Relaxed surfaces of MgSc8C5 (C2/m)

Miller indices refer to the conventional cell with roughly a = 17.3 Å, b = 3.3 Å, c = 8.2 Å, beta = 90.3°. A slab's termination, or an adsorbate's site, needn't be the most stable one. Unless it was free, the lattice is the bulk crystal's, which may come from another functional.

A (312) slab (25 C, 5 Mg and 40 Sc atoms, net moment 6 μB), relaxed in r2SCAN:
70
Lattice="10.0353 0 0 -3.505 9.9735 0 0 0 24.7416" pbc="T T F"
Sc 3.267 0.126 7.438
Sc 6.734 0.205 7.513
Sc -0.23 6.665 7.497
C 8.39 1.54 7.731
C 5.064 1.586 7.689
C 1.763 1.694 7.673
Sc 3.422 3.141 7.739
Sc -0.082 3.229 7.737
C -1.604 5.011 7.686
C -1.646 8.304 7.673
Sc 0.164 0.117 7.752
Sc 6.879 3.184 7.763
Sc 6.875 6.594 7.759
Mg 3.275 6.715 7.879
Sc 1.657 1.764 9.888
Sc 5.065 1.766 9.893
Sc -1.823 8.351 9.873
Sc 8.493 1.718 10.041
C 6.713 3.25 10.008
C 3.392 3.327 9.976
C 0.089 3.376 9.986
Sc -1.72 4.919 10.002
C 6.681 6.667 9.953
Mg 1.628 8.322 10.031
C -3.371 9.952 10.018
Sc 1.721 4.863 10.115
Sc 5.168 4.873 10.126
Sc 5.141 8.271 10.129
Sc 10.02 0.039 12.236
Sc -0.05 3.435 12.234
Sc 3.391 3.444 12.246
C 4.986 8.328 12.334
Mg 3.468 -0.001 12.371
C 8.481 1.644 12.407
Sc 6.828 3.393 12.379
C 5.026 4.919 12.371
C 1.716 4.986 12.371
C -1.594 5.054 12.371
Sc 6.639 6.579 12.363
Sc 0.04 6.528 12.496
Sc 3.482 6.537 12.508
Sc 3.447 9.934 12.506
Sc 8.326 1.701 14.613
Sc -1.736 5.099 14.616
Sc 1.71 5.109 14.627
C 6.802 0.02 14.723
Mg 1.803 1.651 14.71
Sc 5.151 5.054 14.74
C 6.754 6.723 14.734
Sc 4.974 8.254 14.701
C 6.786 3.305 14.789
C 0.04 6.645 14.766
C 3.343 6.596 14.756
Sc -1.634 8.206 14.849
Sc 5.255 1.622 14.868
Sc 1.774 8.208 14.854
Mg 0.157 3.257 16.863
Sc 6.591 3.379 16.982
Sc 3.514 6.743 17.004
Sc 0.01 6.831 17.003
Sc 6.588 6.789 16.979
C 5.076 8.432 17.01
Sc 3.268 9.856 16.99
C 5.077 1.669 17.069
C 5.036 4.961 17.055
C 1.669 8.278 17.068
C -1.633 8.386 17.052
Sc 3.662 3.307 17.245
Sc -3.302 9.767 17.229
Sc 0.165 9.846 17.303

A (100) slab (10 C, 2 Mg and 16 Sc atoms, net moment 2.9 μB), relaxed in r2SCAN with the first 12 atoms held:
28
Lattice="3.3512 0 0 0 8.1752 0 0 0 31.1306" pbc="T T F"
C 1.676 1.601 12.213
Sc 1.676 5.665 12.327
Sc 0 3.054 13.116
C 0 7.118 13.23
Sc 1.676 0.188 13.999
C 1.676 4.322 14.215
Sc 0 5.579 14.997
Sc 1.676 3.23 16.134
Mg 0 0.363 17.064
C 0 4.45 17.064
Sc 1.676 5.67 17.994
Sc 0 3.321 19.13
Sc 0 2.993 7.593
C 1.676 4.134 8.382
Mg 1.676 0.312 8.651
Sc 0 5.455 9.282
Sc 1.676 3.127 10.465
C 0 4.421 11.213
Sc 0 0.344 11.454
C 1.676 4.578 19.917
Sc 1.676 0.563 20.132
C 0 1.792 20.99
Sc 0 5.854 20.972
Sc 1.676 3.284 21.806
C 1.676 7.323 21.961
Sc 0 0.336 22.655
C 0 4.614 22.834
Sc 1.676 5.717 23.602

A (10-1) slab (15 C, 3 Mg and 24 Sc atoms, net moment 3.5 μB), relaxed in r2SCAN:
42
Lattice="3.3512 0 0 0 19.3524 0 0 0 26.0865" pbc="T T F"
Sc 0 16.072 7.583
Sc 0 5.079 8.307
C 1.676 14.919 8.31
Sc 1.676 18.796 8.691
C 1.676 3.96 8.996
Sc 0 13.376 9.014
C 0 17.503 9.331
Mg 1.676 7.768 9.607
Sc 0 2.402 9.83
C 1.676 12.091 9.945
Sc 1.676 16.104 10.16
C 1.676 0.834 10.365
Sc 0 10.782 10.594
Sc 1.676 4.737 11.126
Sc 0 18.917 11.255
C 0 3.442 11.876
Sc 1.676 12.968 11.957
Sc 0 7.462 12.377
Sc 1.676 1.914 12.525
C 0 11.672 12.725
C 1.676 6.069 13.043
Mg 0 15.746 13.043
C 0 0.467 13.362
Sc 1.676 10.225 13.562
Sc 0 4.677 13.71
Sc 1.676 18.523 14.13
C 0 8.697 14.211
Sc 0 12.574 14.831
Sc 1.676 7.402 14.961
Sc 0 1.357 15.492
C 1.676 11.305 15.722
Sc 1.676 15.387 15.926
C 1.676 0.048 16.142
Sc 0 9.737 16.257
Mg 1.676 4.37 16.479
C 0 13.989 16.756
C 1.676 8.179 17.091
Sc 0 18.116 17.072
Sc 1.676 12.696 17.396
Sc 0 7.06 17.779
C 1.676 16.572 17.776
Sc 0 15.419 18.503

A (20-1) slab (20 C, 4 Mg and 32 Sc atoms, net moment 3.6 μB), relaxed in r2SCAN:
56
Lattice="3.3512 0 0 0 24.1028 0 0 0 26.6812" pbc="T T F"
Mg 0 23.839 7.779
Sc 1.676 8.417 8.238
Sc 0 20.491 8.231
C 0 7.091 8.548
C 1.676 19.124 8.575
Sc 1.676 5.395 8.72
Sc 0 17.472 8.738
C 0 3.877 9.193
C 1.676 15.912 9.221
Sc 1.676 2.431 9.442
Sc 0 14.509 9.464
Sc 0 10.734 10.18
Sc 1.676 22.774 10.186
C 1.676 9.234 10.323
C 0 21.268 10.359
Sc 0 7.67 10.671
Sc 1.676 19.725 10.675
Sc 0 4.082 11.385
Sc 1.676 16.147 11.41
C 1.676 2.626 11.704
C 0 14.684 11.731
Sc 0 0.984 12.114
Sc 1.676 13.043 12.12
C 0 11.354 12.264
C 1.676 23.404 12.287
Sc 1.676 9.914 12.649
Sc 0 21.975 12.662
Mg 1.676 6.383 13.329
Mg 0 18.434 13.352
Sc 1.676 2.841 14.019
Sc 0 14.903 14.033
C 0 1.413 14.394
C 1.676 13.462 14.418
Sc 0 11.774 14.561
Sc 1.676 23.833 14.568
C 1.676 10.133 14.95
C 0 22.19 14.977
Sc 0 8.67 15.271
Sc 1.676 20.734 15.297
Sc 0 5.092 16.006
Sc 1.676 17.146 16.01
C 1.676 3.548 16.322
C 0 15.583 16.359
Sc 0 2.043 16.495
Sc 1.676 14.083 16.501
Sc 1.676 10.308 17.218
Sc 0 22.386 17.24
C 0 8.904 17.46
C 1.676 20.939 17.488
Sc 1.676 7.345 17.943
Sc 0 19.421 17.961
C 0 5.693 18.107
C 1.676 17.725 18.134
Sc 1.676 4.326 18.45
Sc 0 16.4 18.443
Mg 1.676 0.978 18.902

A (80-1) slab (25 C, 5 Mg and 40 Sc atoms, net moment 3.8 μB), relaxed in r2SCAN with the first 30 atoms held:
70
Lattice="3.3512 0 0 1.6756 34.0093 0 0 0 26.5932" pbc="T T F"
Sc 3.351 23.57 11.169
C 3.351 30.908 11.215
Sc 1.676 3.987 11.296
Mg 1.676 18.201 11.625
C 3.351 5.493 12.035
Sc 1.676 32.415 11.954
Sc 3.351 12.832 12.081
C 1.676 0.041 12.455
Sc 1.676 6.909 12.469
Sc 3.351 27.057 12.456
C 1.676 14.249 12.668
Sc 3.351 1.441 12.881
Sc 1.676 21.589 12.867
C 1.676 28.456 12.881
Sc 3.351 15.666 13.256
C 3.351 23.004 13.302
Sc 3.351 30.092 13.383
Mg 1.676 10.297 13.712
Sc 1.676 24.511 14.041
C 1.676 31.598 14.122
Sc 3.351 4.928 14.168
Sc 3.351 19.153 14.543
C 3.351 26.146 14.543
Sc 3.351 33.014 14.557
C 1.676 6.345 14.756
Sc 1.676 13.685 14.955
C 1.676 20.552 14.969
Sc 1.676 27.546 14.969
Sc 3.351 7.761 15.343
C 3.351 15.1 15.39
Mg 3.351 0.236 7.852
Sc 3.351 28.629 8.07
Sc 1.676 9.074 8.406
C 1.676 29.942 8.537
Sc 3.351 3.46 8.731
C 3.351 10.359 8.868
Sc 3.351 31.443 9.083
C 1.676 4.767 9.219
Sc 1.676 11.98 9.285
Mg 1.676 26.309 9.754
Sc 3.351 6.292 9.856
C 3.351 13.466 9.981
Sc 3.351 20.753 10.153
C 1.676 7.968 10.317
Sc 1.676 0.943 10.379
Sc 1.676 14.806 10.452
C 1.676 22.065 10.62
C 3.351 2.341 10.754
Sc 1.676 29.481 10.8
Sc 3.351 9.361 10.885
Sc 3.351 22.218 15.448
Mg 1.676 2.346 15.68
Sc 1.676 16.58 16.099
C 1.676 23.756 16.135
Sc 1.676 31.064 16.253
Sc 3.351 11.231 16.541
Sc 3.351 25.038 16.571
C 3.351 18.274 16.665
C 3.351 32.517 16.816
Sc 1.676 5.782 16.967
Sc 1.676 19.596 17.017
C 1.676 12.645 17.113
Sc 1.676 33.866 17.262
C 3.351 7.116 17.438
Sc 3.351 14.281 17.581
Sc 1.676 8.608 18.13
C 1.676 15.867 18.199
C 3.351 10.222 18.531
Sc 3.351 17.125 18.665
Sc 1.676 11.504 19.033

A (001) slab (10 C, 2 Mg and 16 Sc atoms, net moment 3.6 μB), relaxed in r2SCAN with the first 11 atoms held:
28
Lattice="3.3512 0 0 1.6756 8.6855 0 0 0 31.1359" pbc="T T F"
Sc 3.351 1.957 12.709
Sc 3.351 7.645 12.737
Sc 1.676 4.625 12.85
C 3.351 3.692 14.284
Sc 1.676 2.897 15.512
Mg 1.676 8.515 15.623
Sc 3.351 5.447 15.734
C 1.676 4.653 16.962
Sc 3.351 3.72 18.397
Sc 1.676 0.699 18.51
Sc 1.676 6.387 18.538
Sc 3.351 5.61 7.656
Mg 1.676 8.418 7.688
C 1.676 4.97 8.803
Sc 3.351 3.905 10.208
Sc 1.676 0.853 10.346
Sc 1.676 6.568 10.389
C 1.676 2.777 11.419
C 1.676 8.614 11.539
C 3.351 5.739 11.636
C 1.676 2.599 19.634
C 1.676 8.399 19.75
C 3.351 5.576 19.877
Sc 3.351 1.762 20.872
Sc 3.351 7.525 20.887
Sc 1.676 4.416 21.027
C 3.351 3.367 22.477
Sc 1.676 2.631 23.518

A (40-3) slab (25 C, 5 Mg and 40 Sc atoms, net moment 5.7 μB), relaxed in r2SCAN with the first 29 atoms held:
70
Lattice="3.3512 0 0 1.6756 31.0493 0 0 0 28.1889" pbc="T T F"
C 3.351 16.993 11.808
Sc 1.676 4.041 12.023
C 1.676 22.612 12.056
Sc 3.351 10.051 12.186
Sc 1.676 15.549 12.326
C 3.351 2.701 12.652
Sc 3.351 21.064 12.784
Mg 1.676 26.601 12.951
Sc 1.676 1.089 13.118
C 1.676 19.452 13.25
Sc 3.351 6.604 13.577
Sc 1.676 12.102 13.717
C 1.676 30.59 13.846
Sc 3.351 18.112 13.88
C 1.676 5.16 14.094
C 3.351 10.78 14.343
Sc 1.676 23.257 14.309
Sc 3.351 29.268 14.472
Sc 3.351 3.716 14.612
C 3.351 21.917 14.939
Sc 1.676 9.232 15.071
Mg 3.351 14.769 15.238
Sc 1.676 20.306 15.405
C 3.351 7.62 15.537
Sc 3.351 25.821 15.863
Sc 3.351 0.27 16.003
C 3.351 18.757 16.133
Sc 1.676 6.28 16.166
C 1.676 24.377 16.381
Sc 1.676 27.604 7.576
C 3.351 26.363 8.132
Sc 1.676 24.725 8.607
Mg 3.351 18.986 8.747
Sc 3.351 30.136 9.046
Sc 3.351 4.669 9.252
C 3.351 23.334 9.359
C 1.676 28.778 9.515
C 1.676 3.483 9.827
Sc 3.351 15.785 9.809
Sc 1.676 21.963 9.886
Sc 3.351 27.277 10.131
C 1.676 14.515 10.405
Sc 3.351 1.862 10.508
Mg 1.676 7.189 10.846
C 1.676 0.248 10.891
Sc 3.351 12.874 10.885
Sc 1.676 18.44 11.306
Sc 3.351 23.969 11.471
C 1.676 11.439 11.642
Sc 1.676 29.925 11.618
Sc 3.351 11.441 16.568
C 3.351 29.917 16.556
Sc 1.676 17.395 16.707
Sc 3.351 22.921 16.869
Mg 1.676 3.127 17.344
C 1.676 10.071 17.299
Sc 1.676 28.504 17.304
Sc 3.351 8.456 17.682
C 3.351 26.833 17.812
Sc 1.676 14.089 18.05
Sc 3.351 19.385 18.293
C 1.676 6.835 18.361
Sc 1.676 25.587 18.357
C 3.351 12.592 18.67
C 1.676 18.045 18.821
Sc 3.351 5.647 18.935
Sc 1.676 11.233 19.142
Sc 3.351 16.635 19.574
C 1.676 15.012 20.049
Sc 3.351 13.764 20.608

A (40-1) slab (15 C, 3 Mg and 24 Sc atoms, net moment 2.4 μB), relaxed in r2SCAN with the first 14 atoms held:
42
Lattice="3.3512 0 0 1.6756 18.6735 0 0 0 25.8301" pbc="T T F"
Sc 1.676 8.818 11.252
C 3.351 10.277 11.354
Sc 1.676 11.983 11.477
C 3.351 13.617 11.86
Sc 1.676 15.093 11.968
Mg 0 0 12.422
Sc 3.351 3.58 12.875
C 1.676 5.057 12.983
Sc 3.351 6.69 13.366
C 1.676 8.397 13.489
Sc 3.351 9.856 13.591
Sc 3.351 13.542 14.066
C 1.676 15.055 14.322
Sc 3.351 16.567 14.578
Sc 1.676 16.262 7.518
Sc 3.351 0.617 7.75
C 3.351 17.611 7.682
C 1.676 2.202 8.113
Sc 3.351 3.622 8.259
Mg 3.351 7.219 8.829
Sc 3.351 10.863 9.117
C 1.676 12.242 9.273
Sc 3.351 13.886 9.559
C 1.676 15.618 9.631
Sc 3.351 17.105 9.867
Sc 1.676 2.073 10.31
C 3.351 3.615 10.5
Sc 1.676 5.137 10.781
Sc 1.676 1.541 14.973
C 3.351 3.029 15.145
Sc 1.676 4.714 15.304
C 3.351 6.387 15.682
Sc 1.676 7.869 15.731
Mg 1.676 11.385 16.115
Sc 1.676 15.044 16.621
C 3.351 16.433 16.76
C 1.676 1.037 17.121
Sc 1.676 18.086 17.109
Sc 3.351 2.465 17.334
Sc 3.351 6.336 17.842
C 1.676 7.898 18.068
Sc 3.351 9.29 18.212

A (001) slab (20 C, 4 Mg and 32 Sc atoms, net moment 5.4 μB), relaxed in r2SCAN:
56
Lattice="3.3512 0 0 0 17.371 0 0 0 31.2468" pbc="T T F"
Sc 1.676 14.376 7.684
Mg 0 17.163 7.709
Sc 0 5.794 7.766
C 1.676 5.063 8.799
C 0 13.692 8.821
Sc 0 3.937 10.209
Sc 1.676 12.658 10.233
Sc 1.676 0.871 10.359
Sc 1.676 6.609 10.441
Sc 0 9.51 10.407
Sc 0 15.303 10.414
C 1.676 2.824 11.398
C 0 11.474 11.38
C 1.676 8.653 11.558
C 0 17.329 11.569
C 0 5.784 11.662
C 1.676 14.456 11.661
Sc 0 1.995 12.696
Sc 1.676 10.684 12.7
Sc 0 7.659 12.822
Sc 1.676 16.363 12.788
Sc 1.676 4.649 12.871
Sc 0 13.349 12.871
C 0 3.694 14.277
C 1.676 12.38 14.275
Sc 1.676 2.886 15.51
Sc 0 11.57 15.505
Mg 1.676 8.507 15.625
Mg 0 17.208 15.622
Sc 0 5.458 15.737
Sc 1.676 14.145 15.742
C 1.676 4.65 16.969
C 0 13.335 16.972
Sc 1.676 0.685 18.424
Sc 0 3.695 18.376
Sc 1.676 12.366 18.376
Sc 0 9.352 18.458
Sc 0 15.032 18.546
Sc 1.676 6.349 18.55
C 1.676 2.56 19.585
C 0 11.259 19.586
C 1.676 8.386 19.678
C 0 17.062 19.689
C 0 5.521 19.849
C 1.676 14.242 19.867
Sc 0 1.735 20.806
Sc 1.676 10.412 20.833
Sc 1.676 16.205 20.84
Sc 0 7.473 20.888
Sc 1.676 4.407 21.038
Sc 0 13.057 21.014
C 0 3.281 22.448
C 1.676 12.023 22.426
Sc 1.676 2.55 23.48
Mg 1.676 8.552 23.538
Sc 0 11.34 23.562

A (20-1) slab (10 C, 2 Mg and 16 Sc atoms, net moment 1.8 μB), relaxed in r2SCAN with the first 10 atoms held:
28
Lattice="3.3512 0 0 1.6756 12.0514 0 0 0 25.9824" pbc="T T F"
Sc 3.351 4.053 11.342
C 1.676 2.636 11.705
Sc 3.351 0.978 12.126
C 3.351 11.358 12.278
Sc 1.676 9.923 12.642
Mg 1.676 6.383 13.341
Sc 1.676 2.842 14.039
C 3.351 1.407 14.403
Sc 3.351 11.787 14.555
C 1.676 10.129 14.976
Mg 1.676 11.77 7.75
Sc 1.676 8.427 8.216
C 3.351 7.065 8.553
Sc 1.676 5.393 8.692
C 3.351 3.841 9.158
Sc 1.676 2.414 9.415
Sc 3.351 10.716 10.169
C 1.676 9.211 10.349
Sc 3.351 7.66 10.657
Sc 3.351 8.673 15.276
Sc 3.351 5.09 16.002
C 1.676 3.525 16.351
Sc 3.351 2.024 16.498
Sc 1.676 10.311 17.219
C 3.351 8.892 17.475
Sc 1.676 7.358 17.945
C 3.351 5.673 18.126
Sc 1.676 4.342 18.437

A (80-1) slab (25 C, 5 Mg and 40 Sc atoms, net moment 6 μB), relaxed in r2SCAN with the first 32 atoms held:
70
Lattice="3.3512 0 0 1.6756 34.0093 0 0 0 28.2246" pbc="T T F"
Sc 3.351 4.516 12.013
Sc 1.676 24.664 12
C 1.676 31.658 11.999
C 3.351 11.856 12.212
Sc 3.351 19.197 12.411
C 3.351 26.064 12.425
Sc 3.351 33.058 12.425
Sc 1.676 13.273 12.8
C 1.676 20.612 12.846
Sc 1.676 27.699 12.927
Mg 3.351 7.904 13.256
Sc 3.351 22.118 13.585
Sc 1.676 2.535 13.712
C 3.351 29.206 13.666
Sc 1.676 16.76 14.087
C 1.676 23.754 14.087
Sc 1.676 30.621 14.101
C 3.351 3.952 14.3
Sc 3.351 11.292 14.499
C 3.351 18.16 14.513
Sc 3.351 25.153 14.512
Sc 1.676 5.369 14.887
C 1.676 12.708 14.934
Sc 1.676 19.795 15.015
Mg 0 0 15.343
Sc 3.351 14.214 15.672
C 3.351 21.302 15.753
Sc 3.351 28.64 15.799
Sc 1.676 8.856 16.174
C 1.676 15.85 16.174
Sc 1.676 22.717 16.188
C 1.676 30.057 16.387
Sc 1.676 26.27 7.612
C 3.351 27.594 8.079
Sc 1.676 29.061 8.645
Mg 3.351 23.927 9.294
Sc 1.676 18.341 9.69
Sc 1.676 32.703 9.947
C 3.351 19.649 10.161
Sc 3.351 27.098 10.352
C 1.676 0.043 10.468
Sc 1.676 21.152 10.709
C 1.676 28.53 10.742
Sc 3.351 1.632 10.88
Mg 3.351 16.021 11.39
Sc 3.351 30.051 11.478
C 1.676 3.172 11.598
Sc 1.676 10.504 11.771
Sc 3.351 3.349 16.557
Sc 3.351 17.195 16.556
C 3.351 10.271 16.691
Sc 3.351 31.513 16.936
C 1.676 4.768 17.006
Sc 1.676 11.924 17.105
Mg 1.676 26.166 17.228
Sc 3.351 6.254 17.717
C 3.351 13.482 17.765
Sc 1.676 0.914 18.169
Sc 1.676 14.75 18.229
C 1.676 7.938 18.283
Sc 1.676 29.528 18.576
C 3.351 2.329 18.727
Sc 3.351 9.258 18.667
C 3.351 30.872 19.039
Sc 1.676 3.959 19.181
C 3.351 5.536 19.821
Sc 1.676 32.335 19.753
C 3.351 33.95 20.175
Sc 1.676 6.791 20.287
Sc 3.351 1.217 20.66

A (60-1) slab (20 C, 4 Mg and 32 Sc atoms, net moment 4.3 μB), relaxed in r2SCAN with the first 23 atoms held:
56
Lattice="3.3512 0 0 1.6756 26.1884 0 0 0 27.4487" pbc="T T F"
C 1.676 23.578 11.554
Sc 3.351 25.007 11.867
Mg 3.351 7.713 11.989
Sc 1.676 16.607 12.111
C 3.351 18.036 12.424
Sc 1.676 19.706 12.794
Sc 1.676 2.397 12.871
Sc 3.351 11.189 12.958
C 3.351 3.856 13.344
C 1.676 12.634 13.278
C 3.351 21.267 13.41
Sc 1.676 22.712 13.731
Sc 1.676 5.316 13.817
Sc 3.351 14.195 13.895
C 1.676 15.866 14.264
Sc 3.351 17.295 14.577
Mg 0 0 14.7
Sc 1.676 8.894 14.822
C 3.351 10.323 15.135
Sc 1.676 11.993 15.505
Sc 3.351 20.873 15.582
Sc 3.351 3.476 15.668
C 1.676 4.922 15.989
Sc 1.676 17.855 7.611
C 3.351 19.212 7.97
Sc 1.676 20.719 8.417
Sc 1.676 24.441 9.423
Mg 3.351 15.654 9.474
C 3.351 25.827 9.831
Sc 3.351 1.248 10.118
Sc 1.676 10.12 10.313
Sc 3.351 18.9 10.276
C 1.676 20.359 10.551
C 1.676 2.827 10.726
C 3.351 11.462 10.673
Sc 3.351 4.186 11.063
Sc 1.676 13.005 11.103
Sc 3.351 21.934 11.162
C 3.351 13.584 16.029
C 1.676 22.333 16.073
Sc 1.676 14.929 16.391
Sc 3.351 23.829 16.492
Sc 3.351 6.455 16.577
C 1.676 8.189 17.011
Mg 1.676 18.517 17.202
Sc 3.351 9.533 17.254
Sc 1.676 1.165 17.447
C 3.351 2.623 17.897
Sc 1.676 4.286 18.232
Sc 1.676 21.99 18.291
C 3.351 23.368 18.641
C 3.351 5.914 18.728
Sc 1.676 7.204 19.094
Sc 1.676 24.888 19.226
C 1.676 0.344 19.517
Sc 3.351 1.654 19.91
